Relaxed surfaces of ZrS5 (Cmcm)

Miller indices refer to the conventional cell with roughly a = 3.5 Å, b = 13.4 Å, c = 11.7 Å. A slab's termination, or an adsorbate's site, needn't be the most stable one. Unless it was free, the lattice is the bulk crystal's, which may come from another functional.

A (010) slab (20 S and 4 Zr atoms), relaxed in r2SCAN+D4 with the first 8 atoms held:
24
Lattice="3.5155 0 0 0 11.6268 0 0 0 26.8503" pbc="T T F"
S 0 8.72 10.96
Zr 0 2.907 11.122
S 1.758 1.864 12.712
S 1.758 3.95 12.712
S 1.758 7.677 14.138
S 1.758 9.763 14.138
Zr 0 8.72 15.728
S 0 2.907 15.89
S 0 7.676 7.5
S 0 9.764 7.5
Zr 1.758 8.72 9.091
S 1.758 2.907 9.249
S 0 0.629 9.749
S 0 5.184 9.749
S 1.758 6.441 10.463
S 1.758 11 10.463
S 1.758 0.627 16.387
S 1.758 5.186 16.387
S 0 6.442 17.102
S 0 10.998 17.102
S 1.758 8.72 17.601
Zr 1.758 2.907 17.759
S 0 1.862 19.35
S 0 3.951 19.35

A (021) slab (40 S and 8 Zr atoms), relaxed in r2SCAN+D4 with the first 12 atoms held:
48
Lattice="7.031 0 0 1.7578 13.3883 0 0 0 26.5341" pbc="T T F"
S 1.758 7.848 11.724
S 5.273 7.848 11.724
S 3.516 2.836 12.567
S 7.031 2.836 12.567
S 1.758 0.61 13.265
S 5.273 0.61 13.265
S 1.758 12.555 13.269
S 5.273 12.555 13.269
S 3.516 10.329 13.967
S 7.031 10.329 13.967
S 1.758 5.318 14.81
S 5.273 5.318 14.81
S 1.308 9.137 7.457
S 3.063 10.036 7.946
S 1.721 7.179 8.057
S 5.311 7.302 8.175
S 3.564 2.084 9.047
S 7.07 2.017 9.058
S 3.473 5.34 9.756
Zr 7.016 7.984 9.819
Zr 3.534 8.079 9.787
S 7.056 5.251 9.878
S 3.528 0.226 10.022
S 0.032 0.205 10.104
S 1.744 9.675 10.761
S 5.304 9.701 10.771
Zr 1.813 1.917 10.932
Zr 5.297 1.88 10.939
S 2.061 4.605 11.015
S 5.795 4.473 11.296
S 1.236 8.692 15.238
S 4.97 8.56 15.519
Zr 5.218 11.249 15.602
Zr 1.734 11.286 15.595
S 1.728 3.464 15.764
S 5.287 3.49 15.773
S 6.999 12.961 16.43
S 3.503 12.94 16.512
Zr 3.497 5.087 16.748
Zr 7.046 5.181 16.715
S 7.006 7.914 16.656
S 3.558 7.826 16.778
S 3.467 11.082 17.488
S 6.992 11.148 17.476
S 1.72 5.863 18.359
S 5.31 5.987 18.478
S 3.968 3.129 18.588
S 5.723 4.029 19.077

A (041) slab (40 S and 8 Zr atoms), relaxed in r2SCAN+D4 with the first 28 atoms held:
48
Lattice="3.5155 0 0 1.7578 24.1825 0 0 0 31.7551" pbc="T T F"
S 1.758 16.242 12.171
Zr 3.516 12.662 12.507
Zr 1.758 18.81 12.865
S 3.516 15.23 13.2
S 1.758 2.048 13.883
S 1.758 9.444 14.112
S 3.516 20.249 14.108
S 3.516 7.116 14.258
S 1.758 13.175 14.305
S 1.758 0.042 14.456
S 3.516 10.847 14.452
S 3.516 18.243 14.68
S 1.758 5.062 15.363
Zr 3.516 1.482 15.698
Zr 1.758 7.63 16.057
S 3.516 4.05 16.392
S 3.516 15.05 17.075
S 3.516 9.069 17.299
S 3.516 22.447 17.304
S 1.758 1.995 17.497
S 1.758 20.119 17.45
S 3.516 13.045 17.647
S 1.758 23.849 17.643
S 3.516 7.063 17.872
S 3.516 18.064 18.555
Zr 1.758 14.484 18.89
Zr 3.516 20.632 19.248
S 1.758 17.052 19.584
S 3.516 0.306 7.547
S 1.758 22.467 8.077
S 3.516 3.281 9.136
Zr 3.516 23.889 9.346
S 1.758 2.306 10.07
S 1.758 13.229 10.691
S 1.758 20.623 10.922
S 3.516 0.242 11.128
S 3.516 18.337 11.051
S 1.758 11.221 11.264
S 3.516 22.034 11.27
S 3.516 11.242 20.471
S 1.758 22.073 20.491
S 1.758 8.809 20.69
S 3.516 14.982 20.695
S 1.758 12.661 20.826
S 1.758 20.065 21.065
Zr 3.516 9.418 22.367
S 1.758 10.866 23.614
S 1.758 8.872 24.226
